Relaxed crystal structures

PrRuSi2 (P21/m), relaxed in r2SCAN:
{"group": "P2_1/m", "cell": {"a": 4.504, "b": 4.083, "c": 8.323, "beta": 102.24}, "sites": [["Pr", "2e", 0.0888, 0.25, 0.2011], ["Ru", "2e", 0.3801, 0.25, 0.6111], ["Si", "2e", 0.4638, 0.25, 0.9077], ["Si", "2e", 0.8314, 0.25, 0.5072]]}

Ti2NbRu (Fm-3m), relaxed in r2SCAN:
{"group": "Fm-3m", "cell": {"a": 6.302}, "sites": [["Nb", "4a", 0, 0, 0], ["Ru", "4b", 0.5, 0.5, 0.5], ["Ti", "8c", 0.25, 0.25, 0.25]]}

Ti2NbRu (P4/mmm), relaxed in r2SCAN:
{"group": "P4/mmm", "cell": {"a": 3.072, "c": 6.761}, "sites": [["Ru", "1a", 0, 0, 0], ["Nb", "1b", 0, 0, 0.5], ["Ti", "2h", 0.5, 0.5, 0.2241]]}

Ti2RuZn (Fm-3m), relaxed in r2SCAN:
{"group": "Fm-3m", "cell": {"a": 6.197}, "sites": [["Zn", "4a", 0, 0, 0], ["Ru", "4b", 0.5, 0.5, 0.5], ["Ti", "8c", 0.25, 0.25, 0.25]]}

ZrTi2Ru (P4/mmm), relaxed in r2SCAN:
{"group": "P4/mmm", "cell": {"a": 3.105, "c": 7.101}, "sites": [["Ru", "1a", 0, 0, 0], ["Zr", "1b", 0, 0, 0.5], ["Ti", "2h", 0.5, 0.5, 0.21]]}

ZrTi2Ru (P4/nmm), relaxed in r2SCAN:
{"group": "P4/nmm", "origin": 2, "cell": {"a": 3.073, "c": 14.696}, "sites": [["Zr", "2c", 0.25, 0.25, 0.0946], ["Ti", "2c", 0.25, 0.25, 0.7657], ["Ru", "2c", 0.25, 0.25, 0.336], ["Ti", "2c", 0.25, 0.25, 0.5608]]}

ZrTi2Ru (P4/nmm), relaxed in PBEsol:
{"group": "P4/nmm", "origin": 2, "cell": {"a": 3.067, "c": 14.16}, "sites": [["Zr", "2c", 0.25, 0.25, 0.0846], ["Ti", "2c", 0.25, 0.25, 0.7722], ["Ru", "2c", 0.25, 0.25, 0.3321], ["Ti", "2c", 0.25, 0.25, 0.5615]]}

MgZr2Ru (P4/mmm), relaxed in PBEsol:
{"group": "P4/mmm", "cell": {"a": 3.266, "c": 7.149}, "sites": [["Ru", "1a", 0, 0, 0], ["Mg", "1b", 0, 0, 0.5], ["Zr", "2h", 0.5, 0.5, 0.2213]]}

Ti2NbRu (P4/mmm), relaxed in PBEsol:
{"group": "P4/mmm", "cell": {"a": 3.072, "c": 13.083}, "sites": [["Ti", "1a", 0, 0, 0], ["Ru", "2h", 0.5, 0.5, 0.1164], ["Ti", "2g", 0, 0, 0.2307], ["Nb", "2h", 0.5, 0.5, 0.3679], ["Ti", "1b", 0, 0, 0.5]]}

Ti2NbRu (P4/nmm), relaxed in PBEsol:
{"group": "P4/nmm", "origin": 2, "cell": {"a": 3.101, "c": 12.836}, "sites": [["Nb", "2c", 0.25, 0.25, 0.0651], ["Ti", "2c", 0.25, 0.25, 0.7999], ["Ru", "2c", 0.25, 0.25, 0.319], ["Ti", "2c", 0.25, 0.25, 0.5682]]}

Ti2NbRu (P4/nmm), relaxed in r2SCAN:
{"group": "P4/nmm", "origin": 2, "cell": {"a": 3.122, "c": 13.013}, "sites": [["Nb", "2c", 0.25, 0.25, 0.0654], ["Ti", "2c", 0.25, 0.25, 0.7988], ["Ru", "2c", 0.25, 0.25, 0.3191], ["Ti", "2c", 0.25, 0.25, 0.569]]}
